Relaxed crystal structures

CrTiF5 (C2/c), relaxed in r2SCAN+U:
{"group": "C2/c", "cell": {"a": 8.077, "b": 7.594, "c": 7.752, "beta": 125.36}, "sites": [["Ti", "4a", 0, 0, 0], ["Cr", "4b", 0, 0.5, 0], ["F", "4e", 0, 0.0603, 0.25], ["F", "8f", 0.3037, -0.0225, 0.1896], ["F", "8f", 0.0263, 0.2469, -0.0336]]}

CrNbF6 (P-1), relaxed in r2SCAN+U:
{"group": "P-1", "cell": {"a": 5.709, "b": 5.89, "c": 5.563, "alpha": 56.1, "beta": 54.93, "gamma": 52.98}, "sites": [["Cr", "1a", 0, 0, 0], ["Nb", "1h", 0.5, 0.5, 0.5], ["F", "2i", 0.7588, 0.1295, 0.3699], ["F", "2i", 0.3749, 0.7459, 0.122], ["F", "2i", 0.1438, 0.4062, 0.7248]]}

NaCrVF6 (R3), relaxed in r2SCAN+U:
{"group": "R3", "cell": {"a": 5.439, "c": 13.601}, "sites": [["Na", "3a", 0, 0, 0.22], ["V", "3a", 0, 0, -0.0103], ["Cr", "3a", 0, 0, 0.4903], ["F", "9b", 0.0679, 0.3173, 0.5713], ["F", "9b", 0.9175, 0.6759, 0.4126]]}

NaCrVF6 (P312), relaxed in r2SCAN+U:
{"group": "P312", "cell": {"a": 5.245, "c": 4.487}, "sites": [["V", "1a", 0, 0, 0], ["Cr", "1d", "1/3", "2/3", 0.5], ["Na", "1f", "2/3", "1/3", 0.5], ["F", "6l", 0.3159, 0.3541, 0.2595]]}

NaPdCrF6 (R3), relaxed in r2SCAN+U:
{"group": "R3", "cell": {"a": 5.498, "c": 13.999}, "sites": [["Na", "3a", 0, 0, 0.225], ["Pd", "3a", 0, 0, 0.0068], ["Cr", "3a", 0, 0, 0.5096], ["F", "9b", 0.0482, 0.3068, 0.5886], ["F", "9b", 0.9279, 0.6806, 0.4346]]}

CsCr2F6 (Imma), relaxed in r2SCAN+U:
{"group": "Imma", "cell": {"a": 7.43, "b": 7.266, "c": 10.719}, "sites": [["Cs", "4e", 0, 0.25, 0.6247], ["Cr", "4a", 0, 0, 0], ["Cr", "4c", 0.25, 0.25, 0.25], ["F", "4e", 0, 0.25, 0.9296], ["F", "4e", 0, 0.25, 0.3026], ["F", "16j", 0.2081, 0.0619, 0.1283]]}

CsCr2F6 (Imma), relaxed in PBE+U:
{"group": "Imma", "cell": {"a": 7.548, "b": 7.375, "c": 10.961}, "sites": [["Cs", "4e", 0, 0.25, 0.6275], ["Cr", "4a", 0, 0, 0], ["Cr", "4c", 0.25, 0.25, 0.25], ["F", "4e", 0, 0.25, 0.9308], ["F", "4e", 0, 0.25, 0.3009], ["F", "16j", 0.2096, 0.0626, 0.1297]]}

Cr2F7 (Imma), relaxed in r2SCAN+U:
{"group": "Imma", "cell": {"a": 7.162, "b": 10.532, "c": 6.381}, "sites": [["Cr", "4a", 0, 0, 0], ["Cr", "4c", 0.25, 0.25, 0.25], ["F", "4e", 0, 0.25, 0.3508], ["F", "8h", 0, 0.9628, 0.2655], ["F", "16j", 0.1863, 0.1235, 0.047]]}

Cr2VF6 (P21/c), relaxed in r2SCAN+U:
{"group": "P2_1/n", "cell": {"a": 4.723, "b": 4.744, "c": 10.226, "beta": 93.88}, "sites": [["V", "2a", 0, 0, 0], ["Cr", "4e", -0.0056, -0.0183, 0.3328], ["F", "4e", 0.3176, 0.291, 0.0132], ["F", "4e", 0.2973, 0.2712, 0.3465], ["F", "4e", 0.3134, 0.3212, 0.6694]]}

CrF2 (P21/c), relaxed in r2SCANh:
{"group": "P2_1/n", "cell": {"a": 4.71, "b": 4.677, "c": 3.563, "beta": 97.62}, "sites": [["Cr", "2a", 0, 0, 0], ["F", "4e", 0.2962, 0.3011, 0.0504]]}
